Relaxed structures: Fm-3m BaF2(110) on P212121 Ag2SiO3(011)

2 cells of BaF2(110) on 1 of Ag2SiO3(011), with [1-10] along [100]; the film is strained by +4.6% and −1.2% in the plane and −1.2% along its normal. The learned potential PET-MAD placed the film on the substrate, for up to three pairs of terminations. DFT then relaxed up to 6 Å on each side of the interface, with the rest of the substrate held and the rest of the film rigid, and the same atoms of each slab alone.

The interface (32 Ag, 18 Ba, 36 F, 48 O and 16 Si atoms), relaxed in r2SCAN+rVV10:
150
Lattice="4.551 0 0 0 12.1664 0 0 0 56" pbc="T T F"
Ag 2.48 10.631 7.41
Ag 2.22 6.231 7.622
O 0.06 6.269 8.081
O 4.108 11.939 8.053
O 0.822 9.606 8.352
Ag 2.729 1.306 8.668
Si 0.183 10.886 9.115
O 3.141 4.556 9.332
O 1.329 2.659 9.521
Ag 2.147 8.26 9.454
Si 4.229 5.767 9.565
O 1.307 11.644 10.053
O 3.595 10.332 10.183
Si 1.986 3.905 10.298
O 0.882 5.129 10.48
O 3.561 6.944 10.504
Ag 4.419 1.723 10.869
Si 2.433 11.062 11.108
Ag 0.338 8.42 11.569
O 2.575 3.521 11.746
O 3.132 0.151 11.863
O 1.778 9.99 12.097
Ag 2.326 6.505 12.396
Ag 1.829 1.544 12.926
Ag 4.105 4.401 12.928
Ag 0.098 11.482 13.305
O 4.137 8.018 13.774
O 0.928 5.716 14.027
O 0.414 2.526 14.19
Ag 2.722 9.54 14.271
Si 0.231 6.968 14.8
O 3.176 0.788 15.143
Ag 2.177 4.149 15.082
O 1.348 11.019 15.136
Si 4.32 1.916 15.525
O 1.375 7.709 15.732
O 3.651 6.378 15.846
Si 2.044 0.004 16.053
O 0.9 1.132 16.435
O 3.623 3.067 16.442
Ag 4.453 9.937 16.496
Si 2.507 7.118 16.778
Ag 0.446 4.546 17.308
O 2.69 11.56 17.388
O 3.203 8.37 17.551
O 1.861 6.069 17.804
Ag 2.374 2.605 18.273
Ag 1.829 9.686 18.65
Ag 4.105 0.376 18.653
Ag 0.098 7.457 19.029
O 4.137 3.993 19.499
O 0.928 1.691 19.752
O 0.414 10.668 19.915
Ag 2.722 5.515 19.995
Si 0.231 2.943 20.524
Ag 2.177 0.124 20.806
O 1.348 6.995 20.861
O 3.176 8.93 20.868
Si 4.32 10.058 21.249
O 1.375 3.684 21.456
O 3.651 2.353 21.57
Si 2.044 8.146 21.778
Ag 4.453 5.913 22.221
O 0.9 9.273 22.159
O 3.623 11.209 22.166
Si 2.507 3.093 22.502
Ag 0.446 0.521 23.032
O 2.69 7.536 23.112
O 3.203 4.346 23.275
O 1.861 2.044 23.528
Ag 2.374 10.746 23.998
Ag 1.829 5.661 24.374
Ag 4.105 8.518 24.377
Ag 0.091 3.448 24.832
O 4.09 0.055 25.192
O 0.878 9.893 25.459
O 0.38 6.626 25.625
Ag 2.647 1.558 25.759
Si 0.169 11.154 26.205
Ag 2.169 8.251 26.43
O 3.14 4.931 26.646
O 1.304 3.005 26.744
Si 4.285 6.077 26.991
O 3.561 10.572 27.219
O 1.281 11.863 27.191
Si 2.013 4.191 27.616
O 0.873 5.34 27.927
O 3.588 7.246 27.882
Ag 4.318 1.922 27.995
Si 2.448 11.291 28.206
Ag 0.385 8.735 28.544
O 3.034 0.378 29.034
O 2.674 3.667 28.978
O 1.903 10.105 29.179
Ag 3.901 5.228 29.935
Ag 0.16 11.376 30.023
Ba 2.523 2.22 31.309
F 0.163 6.83 31.253
Ba 2.446 8.35 31.372
F 0.276 3.637 31.485
F 0.274 0.862 31.603
F 0.15 9.636 31.617
F 2.523 3.791 33.501
Ba 0.239 5.257 33.502
F 2.492 6.789 33.455
F 2.47 9.846 33.518
F 2.51 0.668 33.555
Ba 0.219 11.375 33.613
F 0.23 0.774 35.719
Ba 2.507 2.253 35.672
F 0.234 3.745 35.668
F 0.224 6.823 35.662
Ba 2.499 8.304 35.682
F 0.22 9.785 35.712
F 2.501 0.684 37.836
F 2.504 3.792 37.837
Ba 0.227 5.279 37.837
F 2.501 6.767 37.836
F 2.504 9.875 37.837
Ba 0.227 11.363 37.837
F 0.228 0.75 39.987
Ba 2.502 2.238 39.986
F 0.225 3.725 39.986
F 0.228 6.834 39.987
Ba 2.502 8.321 39.986
F 0.225 9.808 39.986
F 2.501 0.684 42.136
F 2.504 3.792 42.136
Ba 0.227 5.279 42.136
F 2.501 6.767 42.136
F 2.504 9.875 42.136
Ba 0.227 11.363 42.136
F 0.227 0.744 44.308
Ba 2.5 2.238 44.274
F 0.226 3.731 44.308
F 0.227 6.827 44.308
Ba 2.5 8.321 44.274
F 0.226 9.815 44.308
F 2.5 0.698 46.45
F 2.503 3.779 46.448
F 2.5 6.782 46.45
F 2.503 9.862 46.448
Ba 0.224 5.28 46.523
Ba 0.224 11.364 46.523
F 0.228 0.862 48.537
Ba 2.5 2.238 48.466
F 0.226 3.61 48.526
F 0.228 6.946 48.537
Ba 2.5 8.321 48.466
F 0.226 9.693 48.526

The strained slab of Fm-3m BaF2(110) alone (18 Ba and 36 F atoms), relaxed in r2SCAN+rVV10:
54
Lattice="4.551 0 0 0 12.1664 0 0 0 30.24" pbc="T T F"
F 0.228 0.857 6.59
Ba 2.501 2.247 6.643
F 0.228 3.633 6.595
F 0.228 6.94 6.591
Ba 2.5 8.328 6.643
F 0.228 9.716 6.594
Ba 0.227 5.288 8.602
Ba 0.228 11.371 8.6
F 2.503 0.705 8.664
F 2.503 3.788 8.666
F 2.503 6.787 8.666
F 2.503 9.872 8.665
F 0.228 0.757 10.812
Ba 2.501 2.246 10.838
F 0.228 3.736 10.812
F 0.228 6.841 10.812
Ba 2.503 8.33 10.838
F 0.228 9.82 10.812
F 2.502 0.692 12.971
F 2.505 3.801 12.972
Ba 0.228 5.288 12.972
F 2.502 6.775 12.971
F 2.505 9.884 12.972
Ba 0.228 11.371 12.972
F 0.23 0.759 15.122
Ba 2.504 2.246 15.122
F 0.227 3.734 15.121
F 0.23 6.842 15.122
Ba 2.504 8.329 15.122
F 0.227 9.817 15.121
F 2.502 0.692 17.271
F 2.505 3.801 17.271
Ba 0.228 5.288 17.271
F 2.502 6.775 17.271
F 2.505 9.884 17.271
Ba 0.228 11.371 17.271
F 0.229 0.752 19.443
Ba 2.502 2.246 19.409
F 0.227 3.74 19.443
F 0.229 6.836 19.443
Ba 2.502 8.329 19.409
F 0.227 9.823 19.443
F 2.502 0.707 21.585
F 2.504 3.787 21.583
F 2.502 6.79 21.585
F 2.504 9.87 21.583
Ba 0.225 5.289 21.658
Ba 0.225 11.372 21.658
Ba 2.501 2.246 23.601
Ba 2.501 8.329 23.601
F 0.23 0.871 23.672
F 0.228 3.618 23.661
F 0.23 6.954 23.672
F 0.228 9.701 23.661

The interface (32 Ag, 18 Ba, 36 F, 48 O and 16 Si atoms), relaxed in r2SCAN+rVV10:
150
Lattice="4.551 0 0 0 12.1664 0 0 0 53.76" pbc="T T F"
Ag 4.371 3.546 6.534
Ag 0.287 8.115 6.508
O 4.254 0.268 6.77
O 0.984 10.034 6.833
O 0.191 6.083 6.872
Ag 2.677 1.463 7.324
Si 0.278 11.234 7.64
Ag 2.411 8.595 8.021
O 1.278 2.842 8.148
O 3 4.776 8.135
Si 4.192 5.878 8.363
O 3.707 10.571 8.696
O 1.406 11.855 8.709
Si 1.903 4.03 9.073
O 3.62 7.138 9.218
O 0.741 5.157 9.37
Ag 4.427 1.774 9.539
Si 2.536 11.179 9.685
Ag 0.465 8.568 10.149
O 2.537 3.501 10.439
O 3.203 0.213 10.561
O 1.936 10.04 10.643
Ag 2.399 6.651 11.161
Ag 1.829 1.544 11.595
Ag 4.105 4.401 11.597
Ag 0.098 11.482 11.974
O 4.137 8.018 12.443
O 0.928 5.716 12.696
O 0.414 2.526 12.859
Ag 2.722 9.54 12.939
Si 0.231 6.968 13.469
O 3.176 0.788 13.812
Ag 2.177 4.149 13.751
O 1.348 11.019 13.805
Si 4.32 1.916 14.194
O 1.375 7.709 14.401
O 3.651 6.378 14.515
Si 2.044 0.004 14.722
O 0.9 1.132 15.104
O 3.623 3.067 15.111
Ag 4.453 9.937 15.165
Si 2.507 7.118 15.447
Ag 0.446 4.546 15.976
O 2.69 11.56 16.057
O 3.203 8.37 16.22
O 1.861 6.069 16.473
Ag 2.374 2.605 16.942
Ag 4.105 0.376 17.321
Ag 1.829 9.686 17.319
Ag 0.098 7.457 17.698
O 4.137 3.993 18.168
O 0.928 1.691 18.42
O 0.414 10.668 18.583
Ag 2.722 5.515 18.664
Si 0.231 2.943 19.193
Ag 2.177 0.124 19.475
O 1.348 6.995 19.53
O 3.176 8.93 19.537
Si 4.32 10.058 19.918
O 1.375 3.684 20.125
O 3.651 2.353 20.239
Si 2.044 8.146 20.446
O 0.9 9.273 20.828
O 3.623 11.209 20.835
Ag 4.453 5.913 20.89
Si 2.507 3.093 21.171
Ag 0.446 0.521 21.701
O 2.69 7.536 21.781
O 3.203 4.346 21.944
O 1.861 2.044 22.197
Ag 2.374 10.746 22.666
Ag 1.829 5.661 23.043
Ag 4.105 8.518 23.046
Ag 0.046 3.458 23.5
O 4.152 0.035 23.859
O 0.936 9.847 24.065
Ag 2.619 1.486 24.374
O 0.35 6.542 24.419
Si 0.232 11.099 24.833
Ag 2.127 8.143 25.097
O 1.229 2.936 25.342
O 3.063 4.856 25.381
Si 4.239 5.947 25.765
O 3.617 10.432 25.772
O 1.352 11.783 25.826
Si 1.943 4.047 26.306
Ag 4.244 1.815 26.605
O 0.798 5.179 26.707
O 3.536 7.13 26.657
Si 2.516 11.124 26.796
Ag 0.31 8.726 27.232
O 2.622 3.433 27.613
O 3.236 0.097 27.676
O 1.969 9.932 27.713
Ag 2.053 6.95 28.332
Ag 1.611 1.372 28.571
Ba 3.392 4.191 30.039
F 1.142 5.733 29.96
F 0.937 8.718 30.018
Ba 3.265 10.368 30.065
F 1.042 2.829 30.236
F 0.986 11.79 30.194
F 3.307 5.773 32.139
F 3.292 2.689 32.196
Ba 1.006 7.282 32.16
F 3.263 8.778 32.176
F 3.267 11.869 32.24
Ba 1 1.176 32.273
F 1.008 5.725 34.339
F 0.998 8.806 34.342
F 1.005 2.763 34.386
Ba 3.28 4.245 34.353
Ba 3.274 10.292 34.366
F 0.998 11.772 34.392
Ba 1.002 1.185 36.512
F 3.276 2.672 36.512
F 3.279 5.781 36.513
Ba 1.002 7.268 36.512
F 3.276 8.755 36.512
F 3.279 11.864 36.513
F 1.003 2.739 38.662
Ba 3.278 4.226 38.662
F 1 5.714 38.662
F 1.003 8.822 38.662
Ba 3.278 10.31 38.662
F 1 11.797 38.662
Ba 1.002 1.185 40.812
F 3.276 2.672 40.811
F 3.279 5.781 40.812
Ba 1.002 7.268 40.812
F 3.276 8.755 40.811
F 3.279 11.864 40.812
Ba 3.275 4.226 42.949
Ba 3.275 10.31 42.949
F 1.002 2.732 42.983
F 1.001 5.72 42.983
F 1.002 8.816 42.983
F 1.001 11.803 42.983
F 3.275 2.687 45.126
F 3.278 5.767 45.124
F 3.275 8.77 45.126
F 3.278 11.85 45.124
Ba 0.999 1.186 45.198
Ba 0.999 7.269 45.198
Ba 3.275 4.226 47.142
Ba 3.275 10.309 47.142
F 1.003 2.851 47.212
F 1.001 5.598 47.201
F 1.003 8.934 47.212
F 1.001 11.681 47.201

The interface (32 Ag, 18 Ba, 36 F, 48 O and 16 Si atoms), relaxed in r2SCAN+rVV10:
150
Lattice="4.551 0 0 0 12.1664 0 0 0 56" pbc="T T F"
Ag 2.529 10.782 7.232
Ag 3.874 8.224 7.419
O 4.176 12.051 7.859
O 0.881 9.734 8.092
O 0.366 6.529 8.301
Ag 2.805 1.415 8.465
Si 0.221 10.983 8.929
O 3.14 4.727 9.213
O 1.389 2.723 9.3
Ag 1.955 7.893 9.319
Si 4.272 5.831 9.594
O 3.623 10.373 9.941
O 1.353 11.684 9.877
Si 2.04 3.94 10.133
O 0.867 5.055 10.495
O 3.608 6.971 10.59
Ag 4.46 1.817 10.701
Si 2.488 11.086 10.921
O 2.687 3.428 11.529
Ag 0.367 8.505 11.473
O 3.18 0.166 11.695
O 1.847 10.011 11.912
Ag 2.305 6.508 12.329
Ag 1.829 1.544 12.792
Ag 4.105 4.401 12.795
Ag 0.098 11.482 13.172
O 4.137 8.018 13.641
O 0.928 5.716 13.894
O 0.414 2.526 14.057
Ag 2.722 9.54 14.138
Si 0.231 6.968 14.667
Ag 2.177 4.149 14.949
O 3.176 0.788 15.01
O 1.348 11.019 15.003
Si 4.32 1.916 15.392
O 1.375 7.709 15.599
O 3.651 6.378 15.713
Si 2.044 0.004 15.92
O 0.9 1.132 16.302
O 3.623 3.067 16.309
Ag 4.453 9.937 16.363
Si 2.507 7.118 16.645
Ag 0.446 4.546 17.174
O 2.69 11.56 17.255
O 3.203 8.37 17.418
O 1.861 6.069 17.671
Ag 2.374 2.605 18.14
Ag 4.105 0.376 18.52
Ag 1.829 9.686 18.517
Ag 0.098 7.457 18.896
O 4.137 3.993 19.366
O 0.928 1.691 19.618
O 0.414 10.668 19.781
Ag 2.722 5.515 19.862
Si 0.231 2.943 20.391
Ag 2.177 0.124 20.673
O 1.348 6.995 20.728
O 3.176 8.93 20.735
Si 4.32 10.058 21.116
O 1.375 3.684 21.323
O 3.651 2.353 21.437
Si 2.044 8.146 21.644
O 0.9 9.273 22.026
O 3.623 11.209 22.033
Ag 4.453 5.913 22.087
Si 2.507 3.093 22.369
Ag 0.446 0.521 22.899
O 2.69 7.536 22.979
O 3.203 4.346 23.142
O 1.861 2.044 23.395
Ag 2.374 10.746 23.864
Ag 1.829 5.661 24.241
Ag 4.105 8.518 24.244
Ag 0.082 3.54 24.732
O 4.048 0.024 25.044
O 0.888 9.877 25.317
Ag 2.657 1.594 25.551
O 0.529 6.705 25.577
Si 0.152 11.123 26.04
Ag 2.227 8.253 26.391
O 1.46 3.157 26.545
O 3.268 5.067 26.583
Si 4.428 6.187 26.966
O 1.261 11.876 27.004
O 3.559 10.536 27.078
Si 2.133 4.311 27.51
Ag 4.353 2.174 27.63
O 3.753 7.384 27.817
O 0.985 5.405 27.891
Si 2.453 11.33 27.984
O 3.131 0.502 28.623
Ag 0.55 8.781 28.636
O 2.804 3.685 28.835
O 1.911 10.361 29.157
Ag 1.7 1.877 29.639
Ag 0.134 11.846 29.863
F 0.526 2.301 31.432
Ba 3.074 4.129 31.52
F 0.56 8.464 31.624
Ba 2.825 9.787 31.696
F 0.768 5.232 31.828
F 0.612 11.239 31.896
F 2.904 2.447 33.614
Ba 0.624 0.921 33.711
F 2.887 11.551 33.706
F 2.966 5.503 33.768
Ba 0.658 6.939 33.761
F 2.906 8.403 33.826
F 0.637 2.441 35.872
Ba 2.916 3.931 35.873
F 0.649 5.395 35.921
F 0.638 8.554 35.909
Ba 2.913 10.037 35.898
F 0.632 11.538 35.877
Ba 0.639 0.9 38.04
F 2.913 2.388 38.039
F 2.916 5.496 38.04
Ba 0.639 6.984 38.04
F 2.913 8.471 38.039
F 2.916 11.58 38.04
F 0.64 2.455 40.19
Ba 2.915 3.942 40.189
F 0.637 5.429 40.189
F 0.64 8.538 40.19
Ba 2.915 10.025 40.189
F 0.637 11.513 40.189
Ba 0.639 0.9 42.339
F 2.913 2.388 42.339
F 2.916 5.496 42.339
Ba 0.639 6.984 42.339
F 2.913 8.471 42.339
F 2.916 11.58 42.339
F 0.64 2.448 44.511
Ba 2.913 3.942 44.477
F 0.638 5.436 44.511
F 0.64 8.531 44.511
Ba 2.913 10.025 44.477
F 0.638 11.519 44.511
Ba 0.636 0.901 46.725
F 2.912 2.402 46.653
F 2.915 5.483 46.651
Ba 0.636 6.985 46.725
F 2.912 8.486 46.653
F 2.915 11.566 46.651
F 0.64 2.567 48.739
Ba 2.912 3.942 48.669
F 0.638 5.314 48.728
F 0.64 8.65 48.739
Ba 2.912 10.025 48.669
F 0.638 11.397 48.728
